Relaxed structures from a DFT study of a Si vacancy near the interface of Si3N4 on Si(001)

They can include metastable forms and reference structures, such as a clean host or a free molecule. Learned potentials proposed many of the starting structures, and made any amorphous part.

A periodic cell (H18N72Si162), relaxed in r2SCAN:
252
Lattice="11.5491 0 0 0 11.5491 0 0.5542 0.4135 28.1478" pbc="T T T"
N 6.805 3.559 0.017
Si 6.559 8.968 0.045
N 11.391 5.022 0.124
N 6.566 10.657 0.146
H 0.102 5.99 0.27
N 3.964 3.85 0.545
N 4.158 0.242 0.604
Si 9.79 0.494 0.911
Si 9.888 4.609 0.999
Si 9.706 8.509 0.972
Si 5.6 3.783 1.235
Si 2.377 3.36 1.268
Si 2.834 7.651 1.276
Si 2.56 11.462 1.26
Si 5.649 11.418 1.437
Si 5.215 7.822 1.524
Si 2.097 5.629 2.342
Si 10.03 2.601 2.419
Si 9.729 6.465 2.35
Si 5.866 5.803 2.5
Si 2.207 9.541 2.533
Si 9.664 10.223 2.511
Si 5.995 1.914 2.579
Si 2.09 1.573 2.906
Si 5.729 9.659 2.922
Si 0.134 6.076 3.641
Si 8.021 2.216 3.745
Si 0.168 9.848 3.711
Si 7.848 6.069 3.759
Si 3.947 5.747 3.875
Si 7.838 9.865 3.948
Si 4.118 1.868 4.025
Si 3.856 9.695 4.212
Si 11.454 3.981 4.757
Si 0.544 0.299 4.906
Si 7.834 4.112 5.126
Si 0.17 7.917 5.123
Si 7.988 0.301 5.195
Si 7.849 7.901 5.229
Si 3.969 3.874 5.252
Si 3.956 7.667 5.308
Si 4.122 0.08 5.488
Si 1.879 3.914 6.336
Si 10.031 0.292 6.385
Si 9.779 4.082 6.438
Si 5.93 4.027 6.544
Si 9.818 7.885 6.52
Si 2.018 7.801 6.583
Si 5.933 7.832 6.589
Si 2.123 0.152 6.652
Si 6.119 0.179 6.673
Si 9.842 2.17 7.83
Si 1.981 5.826 7.83
Si 9.895 9.853 7.827
Si 2.023 2.134 7.897
Si 5.936 5.921 7.94
Si 9.805 5.963 7.885
Si 2.098 9.722 7.943
Si 5.98 2.142 7.955
Si 6.01 9.753 7.956
Si 3.99 2.152 9.238
Si 3.946 5.916 9.209
Si 7.936 2.146 9.257
Si 11.693 2.147 9.295
Si 7.88 5.939 9.268
Si 11.699 5.914 9.286
Si 0.191 9.752 9.305
Si 4.044 9.766 9.277
Si 7.957 9.773 9.263
Si 4.005 0.186 10.556
Si 7.902 0.191 10.564
Si 11.717 0.179 10.589
Si 3.992 4.058 10.64
Si 3.997 7.819 10.64
Si 7.897 4.058 10.673
Si 11.718 4.05 10.704
Si 7.904 7.833 10.671
Si 11.732 7.811 10.694
Si 2.1 0.206 11.932
Si 5.948 0.226 11.88
Si 9.803 11.672 11.94
Si 5.919 4.077 11.998
Si 5.926 7.826 12.029
Si 2.11 4.075 12.067
Si 9.804 4.064 12.063
Si 2.117 7.832 12.085
Si 9.806 7.777 12.071
Si 5.965 9.864 13.233
Si 2.143 2.103 13.334
Si 5.884 2.126 13.285
Si 9.809 2.057 13.251
Si 9.795 9.754 13.327
Si 2.068 9.854 13.306
Si 5.895 5.915 13.513
Si 2.14 5.931 13.572
Si 9.809 5.914 13.566
Si 7.852 2.023 14.513
Si 11.728 2.025 14.585
Si 7.853 9.736 14.648
Si 4.044 10.018 14.551
Si 11.704 9.778 14.699
Si 4.027 2.191 14.772
Si 7.814 5.845 14.896
Si 11.766 5.926 14.97
Si 4.034 5.932 15.08
Si 7.844 11.719 15.907
Si 4.118 8.222 15.963
Si 11.641 11.725 16.012
Si 4.012 0.279 16.113
Si 7.867 3.743 16.069
Si 11.72 3.794 16.093
Si 7.768 7.867 16.131
Si 11.838 7.979 16.238
Si 4.001 3.808 16.556
H 9.609 9.787 17.129
Si 9.679 0.677 17.276
Si 9.799 3.157 17.28
Si 9.736 8.299 17.306
Si 2.358 8.679 17.399
Si 6.028 11.704 17.384
Si 1.989 11.789 17.398
Si 5.905 8.528 17.46
Si 6.174 3.223 17.646
Si 1.811 3.317 17.734
N 6.073 10.133 18.172
N 2.109 10.249 18.262
N 1.63 1.645 18.482
N 6.278 1.552 18.459
N 2.774 7.44 18.561
N 5.655 7.381 18.745
H 6.383 6.673 18.81
N 9.812 3.997 18.876
H 11.59 7.191 18.913
H 6.8 10.096 18.898
N 6.653 4.338 18.952
N 1.345 4.527 18.951
Si 4.183 6.838 19.424
N 11.133 9.891 19.447
Si 9.929 11.157 19.401
N 4.024 5.104 19.453
Si 1.36 7.34 19.555
Si 9.821 8.716 19.62
Si 8.232 4.069 19.676
Si 11.337 4.25 19.769
Si 1.248 10.152 19.8
Si 0.789 1.372 20.055
N 8.749 10.082 20.129
N 10.674 0.876 20.22
Si 6.419 1.689 20.225
Si 5.377 4.308 20.204
Si 2.478 4.896 20.281
H 10.053 1.658 20.397
N 7.831 2.621 20.619
N 1.639 8.739 20.567
N 5.112 2.71 20.714
N 0.512 2.928 20.671
N 1.75 6.337 20.832
N 1.598 11.54 20.816
H 4.014 10.246 20.898
N 9.301 7.767 20.998
N 8.397 5.051 21.091
H 6.131 8.672 21.066
N 4.163 7.175 21.207
N 10.955 5.069 21.281
N 5.999 0.568 21.52
Si 2.584 7.728 21.549
H 6.52 5.799 21.631
Si 8.357 9.226 21.612
N 5.785 5.105 21.688
Si 9.596 6.154 21.695
N 3.092 4.38 21.836
N 6.631 9.229 21.758
N 3.998 10.399 21.908
Si 8.302 3.592 22.002
Si 11.254 3.488 22.059
Si 4.894 1.801 22.174
Si 4.29 5.705 22.247
Si 2.659 11.478 22.243
Si 5.711 10.583 22.316
N 3.177 1.58 22.378
N 9.787 2.78 22.392
H 11.598 8.748 22.496
H 11.033 11.572 22.816
Si 2.506 3.109 22.855
N 11.31 7.961 23.067
N 2.416 8.074 23.138
N 0.82 3.042 23.238
N 8.974 9.551 23.245
N 9.271 6.427 23.43
N 7.992 3.815 23.715
N 5.445 2.033 23.839
Si 9.817 8.09 23.844
N 2.101 10.841 23.821
N 10.899 11.533 23.826
N 8.227 0.952 23.869
Si 9.106 2.423 23.915
N 4.217 5.935 23.96
Si 1.107 7.428 23.957
N 6.061 10.832 24.029
N 1.356 5.786 24.134
Si 9.236 11.094 24.196
H 4.439 7.923 24.286
Si 2.671 9.25 24.334
N 3.079 3.52 24.397
Si 6.601 0.891 24.477
Si 8.376 5.334 24.495
H 0.592 5.28 24.574
N 4.303 8.829 24.726
Si 2.82 5.189 24.788
Si 0.804 11.543 24.791
Si 11.983 2.741 24.865
N 7.02 6.293 24.923
N 10.272 2.515 25.092
Si 4.46 2.784 25.091
Si 5.48 5.618 25.08
N 1.404 8.442 25.344
Si 5.566 9.776 25.31
N 1.298 1.484 25.555
N 10.095 8.408 25.566
N 5.225 4.113 25.841
N 11.944 4.072 25.939
N 8.824 10.861 25.881
N 9.105 4.891 26.027
N 6.611 1.033 26.228
N 11.884 10.725 26.166
N 3.927 1.72 26.338
Si 10.297 3.729 26.271
N 6.981 8.844 26.288
Si 11.661 9.046 26.276
Si 8.818 9.241 26.361
N 2.804 5.299 26.533
Si 6.753 7.076 26.48
N 5.191 6.475 26.646
N 4.778 10.59 26.556
Si 5.059 0.647 27.032
Si 2.31 1.694 26.968
H 4.03 10.072 26.999
Si 8.048 0.416 27.088
Si 4.418 5.008 27.142
Si 1.407 4.544 27.21
H 10.22 3.265 27.654
Si 8.56 5.093 27.695
N 7.798 6.605 27.712
Si 12.016 11.076 27.848
N 9.1 1.31 28.002
N 2.022 3.134 27.994
H 3 8.271 27.998
N 11.607 9.254 28.042
N 2.067 11.845 28.002
H 7.678 3.003 28.087
H 8.408 7.33 28.077
N 8.84 9.028 28.068

A periodic cell (H18N72Si162, charge +1, net moment 1 μB), relaxed in r2SCAN:
252
Lattice="11.5491 0 0 0 11.5491 0 0.5542 0.4135 28.1478" pbc="T T T"
Si 6.545 8.98 0.03
N 6.533 10.672 0.109
N 0.018 4.848 0.203
H 0.332 5.81 0.255
N 4.127 0.27 0.588
Si 9.77 0.417 0.701
N 4.111 3.897 0.663
Si 9.719 8.467 0.94
Si 10.01 4.537 0.979
Si 2.455 11.541 1.116
Si 5.796 3.84 1.244
Si 2.887 7.795 1.403
Si 5.642 11.476 1.402
Si 1.259 2.079 1.45
Si 5.265 7.894 1.595
Si 2.935 3.631 1.998
Si 10.291 2.351 2.057
Si 9.85 6.404 2.361
Si 9.67 10.232 2.448
Si 6.209 1.974 2.567
Si 5.986 5.886 2.551
Si 2.199 9.745 2.602
Si 2.329 5.861 2.668
Si 5.762 9.766 2.941
Si 8.308 2.193 3.709
Si 4.213 2.385 3.8
Si 0.239 6.138 3.752
Si 7.98 6.125 3.794
Si 0.124 9.971 3.752
Si 7.879 9.933 3.947
Si 4.172 6.051 4.088
Si 3.882 9.943 4.215
Si 8.039 4.131 5.097
Si 7.97 0.359 5.218
Si 0.203 8.035 5.204
Si 7.921 7.98 5.248
Si 0.208 0.202 5.306
Si 3.961 0.469 5.26
Si 0.237 4.314 5.254
Si 4.196 4.128 5.369
Si 4.059 7.971 5.426
Si 5.986 0.38 6.549
Si 9.838 0.259 6.642
Si 2.171 4.089 6.572
Si 6.156 4.133 6.602
Si 9.875 4.125 6.566
Si 2.08 7.954 6.642
Si 9.849 7.958 6.592
Si 2.101 0.321 6.666
Si 6.035 7.994 6.659
Si 6.004 9.952 7.934
Si 2.086 2.232 8.011
Si 6.032 2.239 7.982
Si 9.857 2.222 7.963
Si 2.098 6.025 7.968
Si 6.042 6.049 7.974
Si 9.855 6.048 7.973
Si 2.13 9.88 7.983
Si 9.842 9.857 7.998
Si 4.062 2.223 9.302
Si 7.945 2.217 9.343
Si 4.069 6.019 9.284
Si 4.079 9.859 9.307
Si 7.896 9.867 9.345
Si 0.186 2.222 9.376
Si 0.211 6 9.351
Si 7.931 6.035 9.351
Si 0.222 9.839 9.36
Si 4.053 0.255 10.607
Si 7.927 0.268 10.646
Si 11.752 0.248 10.655
Si 4.033 4.134 10.685
Si 7.907 4.136 10.732
Si 0.22 7.897 10.748
Si 4.054 7.917 10.691
Si 7.891 7.923 10.742
Si 11.75 4.13 10.761
Si 5.974 0.275 11.945
Si 9.835 0.179 11.995
Si 2.142 0.256 11.973
Si 2.147 4.131 12.106
Si 5.939 4.135 12.057
Si 9.825 4.123 12.103
Si 2.159 7.881 12.122
Si 5.944 7.876 12.111
Si 9.825 7.851 12.102
Si 9.828 2.113 13.287
Si 5.895 2.174 13.329
Si 2.099 9.898 13.337
Si 5.991 9.913 13.289
Si 2.167 2.151 13.364
Si 9.819 9.806 13.371
Si 2.167 5.976 13.607
Si 5.898 5.956 13.57
Si 9.818 5.973 13.592
Si 7.867 2.05 14.538
Si 11.75 2.053 14.607
Si 4.063 10.04 14.59
Si 7.877 9.758 14.685
Si 11.734 9.802 14.722
Si 4.038 2.219 14.807
Si 7.827 5.872 14.925
Si 11.78 5.953 14.985
Si 4.042 5.95 15.129
Si 7.855 11.74 15.922
Si 4.132 8.234 15.99
Si 11.654 11.745 16.025
Si 4.017 0.296 16.134
Si 7.865 3.765 16.088
Si 11.723 3.817 16.106
Si 7.773 7.884 16.155
Si 11.856 7.994 16.248
Si 3.996 3.821 16.588
H 9.624 9.797 17.128
Si 9.689 0.686 17.286
Si 9.796 3.164 17.28
Si 9.751 8.308 17.297
Si 2.37 8.675 17.416
Si 6.031 11.706 17.387
Si 1.997 11.786 17.415
Si 5.91 8.533 17.49
Si 6.163 3.225 17.651
Si 1.806 3.311 17.743
N 6.083 10.142 18.185
N 2.11 10.24 18.268
N 6.272 1.553 18.45
N 1.625 1.639 18.487
N 2.776 7.427 18.569
N 5.652 7.381 18.769
N 9.797 3.99 18.873
H 6.4 6.701 18.871
H 11.587 7.17 18.897
H 6.813 10.111 18.909
N 6.635 4.33 18.957
N 1.335 4.518 18.951
Si 4.181 6.815 19.438
N 11.125 9.872 19.438
Si 9.92 11.137 19.4
N 4.013 5.082 19.455
Si 1.352 7.315 19.551
Si 9.818 8.694 19.602
Si 8.214 4.046 19.667
Si 11.323 4.239 19.759
Si 1.235 10.128 19.798
Si 0.771 1.355 20.052
N 8.738 10.053 20.108
N 10.658 0.851 20.232
Si 6.399 1.665 20.214
Si 5.36 4.283 20.212
Si 2.467 4.872 20.284
H 10.035 1.633 20.406
N 7.806 2.597 20.608
N 1.623 8.714 20.572
N 5.085 2.68 20.699
N 0.487 2.912 20.654
N 1.735 6.31 20.827
N 1.575 11.516 20.799
H 3.993 10.211 20.852
N 9.285 7.732 20.961
H 6.102 8.637 21.008
N 8.367 5.026 21.077
N 4.154 7.131 21.222
N 10.932 5.053 21.267
N 5.966 0.526 21.49
Si 2.575 7.691 21.543
Si 8.325 9.175 21.572
N 5.764 5.063 21.707
H 6.49 5.766 21.651
Si 9.568 6.124 21.665
N 6.602 9.185 21.706
N 3.071 4.344 21.839
N 3.971 10.342 21.865
Si 11.224 3.471 22.039
Si 8.268 3.572 21.989
Si 4.859 1.758 22.144
Si 2.636 11.421 22.213
Si 4.267 5.659 22.276
Si 5.68 10.531 22.275
N 3.148 1.526 22.363
N 9.756 2.761 22.368
H 11.592 8.644 22.468
H 10.923 11.546 22.694
Si 2.479 3.06 22.842
N 11.29 7.884 23.067
N 2.404 7.969 23.14
N 0.792 3.018 23.207
N 8.926 9.476 23.209
N 9.213 6.391 23.386
N 7.96 3.774 23.706
N 10.819 11.466 23.705
N 8.181 0.898 23.814
N 5.424 1.997 23.797
Si 9.778 8.027 23.809
N 2.047 10.726 23.75
Si 9.065 2.369 23.876
N 4.203 5.853 24.003
Si 1.088 7.333 23.952
N 6.014 10.773 23.997
Si 9.172 11.025 24.126
N 1.349 5.706 24.199
H 4.408 7.848 24.329
Si 2.638 9.165 24.313
Si 6.557 0.838 24.418
N 3.061 3.442 24.388
Si 8.355 5.301 24.467
H 0.592 5.2 24.655
N 4.268 8.771 24.734
Si 0.71 11.412 24.657
Si 11.938 2.652 24.809
Si 2.812 5.09 24.83
N 6.997 6.234 24.946
N 10.23 2.446 25.053
Si 4.449 2.717 25.069
Si 5.47 5.531 25.118
N 1.382 8.353 25.334
Si 5.533 9.726 25.299
N 1.252 1.336 25.372
N 10.038 8.313 25.54
N 8.756 10.784 25.806
N 5.229 4.013 25.877
N 11.937 3.963 25.92
N 9.158 4.904 25.967
N 11.764 10.622 26.046
N 6.563 0.99 26.165
Si 10.277 3.671 26.215
Si 11.606 8.944 26.213
N 3.884 1.609 26.258
N 6.947 8.791 26.303
Si 8.782 9.178 26.332
Si 6.733 7.016 26.499
N 2.824 5.077 26.601
N 4.781 10.524 26.579
N 5.179 6.386 26.682
Si 2.246 1.444 26.762
H 3.957 10.063 26.94
Si 5.042 0.598 27.004
Si 7.997 11.915 26.986
Si 1.425 4.305 27.225
Si 4.445 4.903 27.206
H 10.129 3.246 27.602
Si 8.673 5.117 27.644
N 7.829 6.586 27.709
Si 11.995 10.947 27.719
N 9.076 1.273 27.836
N 1.761 2.732 27.849
N 2.101 11.572 27.791
N 11.593 9.169 27.977
H 7.791 3.014 28.064
N 7.488 3.991 28.13
H 8.385 7.345 28.089
H 2.993 8.247 28.131
N 8.832 9.03 28.059

A periodic cell (H18N72Si162, charge +1, net moment 1 μB), relaxed in r2SCAN:
252
Lattice="11.5491 0 0 0 11.5491 0 0.5542 0.4135 28.1478" pbc="T T T"
N 6.8 3.554 0.009
Si 6.549 8.956 0.031
N 11.39 5.012 0.114
N 6.545 10.647 0.13
H 0.091 5.985 0.252
N 3.959 3.852 0.531
N 4.135 0.235 0.597
Si 9.738 0.441 0.805
Si 9.88 4.596 0.958
Si 9.706 8.486 0.957
Si 2.375 3.369 1.242
Si 5.594 3.785 1.223
Si 2.837 7.673 1.288
Si 2.536 11.474 1.252
Si 5.633 11.412 1.421
Si 5.219 7.826 1.533
Si 9.857 2.46 2.162
Si 2.128 5.635 2.342
Si 9.74 6.424 2.36
Si 5.875 5.802 2.494
Si 9.653 10.211 2.486
Si 5.966 1.916 2.575
Si 2.203 9.565 2.551
Si 2.061 1.629 2.9
Si 5.727 9.668 2.923
Si 0.177 6.088 3.635
Si 8.021 2.191 3.722
Si 0.153 9.874 3.707
Si 7.861 6.067 3.761
Si 3.968 5.763 3.884
Si 7.841 9.863 3.941
Si 4.09 1.894 4.035
Si 3.86 9.716 4.221
Si 0.487 0.307 4.967
Si 7.909 4.104 5.105
Si 0.144 4.269 5.149
Si 0.183 7.945 5.147
Si 7.982 0.294 5.194
Si 7.862 7.903 5.229
Si 4.05 3.904 5.271
Si 3.976 7.685 5.314
Si 4.115 0.101 5.493
Si 10.004 0.292 6.419
Si 2.064 3.993 6.516
Si 9.804 4.081 6.505
Si 9.824 7.89 6.531
Si 6.013 4.032 6.55
Si 2.045 7.836 6.597
Si 5.952 7.845 6.596
Si 2.123 0.192 6.666
Si 6.116 0.193 6.675
Si 9.864 2.163 7.878
Si 2.051 5.921 7.933
Si 5.978 5.934 7.946
Si 9.828 5.992 7.929
Si 9.897 9.855 7.851
Si 2.063 2.141 7.969
Si 6.009 2.15 7.966
Si 2.11 9.757 7.958
Si 6.021 9.767 7.961
Si 4.035 2.159 9.277
Si 7.95 2.152 9.286
Si 11.715 2.155 9.334
Si 11.723 5.929 9.324
Si 4.019 5.95 9.264
Si 7.899 5.953 9.299
Si 0.202 9.76 9.319
Si 4.063 9.784 9.288
Si 7.96 9.78 9.28
Si 4.033 0.192 10.581
Si 7.919 0.195 10.584
Si 11.735 0.18 10.612
Si 4.018 4.071 10.666
Si 7.912 4.067 10.695
Si 11.736 4.061 10.733
Si 11.748 7.83 10.722
Si 4.031 7.851 10.674
Si 7.92 7.85 10.695
Si 2.121 0.209 11.947
Si 5.97 0.23 11.903
Si 5.939 4.087 12.023
Si 9.818 11.674 11.957
Si 2.132 4.083 12.086
Si 9.818 4.071 12.083
Si 2.139 7.839 12.103
Si 5.95 7.841 12.062
Si 9.82 7.786 12.092
Si 2.158 2.107 13.345
Si 5.897 2.132 13.3
Si 9.821 2.06 13.261
Si 9.809 9.76 13.345
Si 2.085 9.86 13.32
Si 5.988 9.875 13.258
Si 5.908 5.923 13.532
Si 2.156 5.938 13.587
Si 9.82 5.92 13.582
Si 7.864 2.022 14.522
Si 11.741 2.026 14.591
Si 4.058 10.021 14.564
Si 7.871 9.737 14.667
Si 11.72 9.78 14.708
Si 4.037 2.194 14.782
Si 7.825 5.848 14.909
Si 11.779 5.928 14.979
Si 4.045 5.934 15.096
Si 7.854 11.72 15.915
Si 4.128 8.223 15.972
Si 11.648 11.727 16.016
Si 4.019 0.281 16.119
Si 7.872 3.744 16.072
Si 11.725 3.795 16.094
Si 7.776 7.866 16.141
Si 11.847 7.98 16.242
Si 4.003 3.809 16.564
H 9.617 9.787 17.125
Si 9.687 0.678 17.279
Si 9.802 3.156 17.279
Si 9.745 8.299 17.305
Si 2.365 8.68 17.401
Si 6.033 11.702 17.385
Si 1.995 11.788 17.402
Si 5.911 8.528 17.469
Si 6.174 3.221 17.643
Si 1.811 3.313 17.735
N 6.081 10.133 18.175
N 2.111 10.248 18.261
N 1.63 1.643 18.482
N 6.279 1.551 18.453
N 2.775 7.436 18.555
N 5.657 7.379 18.75
H 6.388 6.676 18.823
N 9.809 3.995 18.872
N 6.649 4.336 18.945
N 1.341 4.524 18.946
H 11.588 7.183 18.901
H 6.808 10.099 18.901
N 4.02 5.099 19.446
Si 4.182 6.833 19.42
N 11.13 9.888 19.442
Si 9.926 11.154 19.4
Si 1.357 7.332 19.546
Si 9.819 8.712 19.614
Si 8.228 4.065 19.667
Si 11.334 4.249 19.764
Si 1.243 10.147 19.795
Si 0.782 1.368 20.053
N 8.744 10.077 20.119
N 10.668 0.872 20.222
Si 6.414 1.684 20.217
Si 5.372 4.302 20.196
Si 2.473 4.891 20.274
H 10.045 1.655 20.393
N 7.823 2.617 20.61
N 1.634 8.732 20.558
N 5.103 2.704 20.701
N 0.505 2.925 20.666
N 1.744 6.33 20.824
N 1.588 11.534 20.81
H 3.996 10.236 20.884
N 9.294 7.761 20.986
H 6.12 8.661 21.047
N 8.388 5.048 21.081
N 4.158 7.167 21.202
N 10.947 5.066 21.276
N 5.987 0.561 21.509
Si 2.579 7.721 21.538
H 6.51 5.793 21.622
Si 8.345 9.217 21.596
N 5.779 5.095 21.682
Si 9.588 6.149 21.682
N 6.619 9.22 21.739
N 3.085 4.371 21.828
N 3.984 10.389 21.894
Si 8.289 3.589 21.991
Si 11.241 3.483 22.05
Si 4.878 1.794 22.157
Si 4.282 5.695 22.236
Si 2.648 11.469 22.233
Si 5.697 10.571 22.296
N 3.163 1.571 22.366
N 9.773 2.777 22.384
H 11.587 8.735 22.475
Si 2.492 3.099 22.843
H 11.015 11.571 22.801
N 11.298 7.955 23.055
N 2.406 8.063 23.127
N 0.806 3.031 23.229
N 8.959 9.54 23.231
N 9.257 6.42 23.417
N 7.974 3.808 23.704
N 5.426 2.026 23.824
Si 9.804 8.08 23.827
N 2.089 10.83 23.811
N 10.881 11.525 23.812
N 8.208 0.942 23.859
Si 9.088 2.414 23.901
N 4.204 5.925 23.949
Si 1.096 7.415 23.939
N 6.041 10.819 24.012
N 1.342 5.774 24.116
Si 9.217 11.081 24.174
H 4.427 7.913 24.27
Si 2.657 9.238 24.322
Si 6.576 0.879 24.449
N 3.061 3.51 24.388
H 0.574 5.265 24.543
Si 8.359 5.33 24.474
N 4.288 8.815 24.719
Si 2.806 5.18 24.77
Si 0.788 11.53 24.772
Si 11.964 2.729 24.852
N 7.005 6.289 24.91
N 10.254 2.507 25.079
Si 4.444 2.775 25.077
Si 5.467 5.608 25.064
N 1.395 8.42 25.333
Si 5.545 9.769 25.296
N 1.273 1.471 25.549
N 10.083 8.389 25.555
N 5.214 4.102 25.829
N 11.927 4.061 25.928
N 8.798 10.838 25.857
N 9.089 4.889 26.008
N 11.875 10.701 26.145
N 6.571 1.013 26.201
Si 10.277 3.724 26.25
N 3.903 1.713 26.327
N 6.966 8.835 26.289
Si 11.65 9.023 26.256
Si 8.807 9.223 26.347
N 2.792 5.291 26.517
Si 6.736 7.067 26.466
N 4.753 10.574 26.548
N 5.176 6.468 26.634
Si 5.028 0.634 27.014
Si 2.287 1.69 26.953
H 4.006 10.049 26.983
Si 8 11.939 27.037
Si 4.407 5.001 27.121
Si 1.397 4.538 27.188
H 10.198 3.272 27.638
Si 8.544 5.092 27.669
N 7.777 6.6 27.704
Si 12 11.053 27.819
N 9.056 1.307 27.916
N 2.011 3.133 27.985
H 2.997 8.279 28.011
N 11.602 9.234 28.028
N 2.036 11.848 28.005
H 7.655 2.996 28.052
H 8.395 7.324 28.056
N 8.834 9.017 28.062
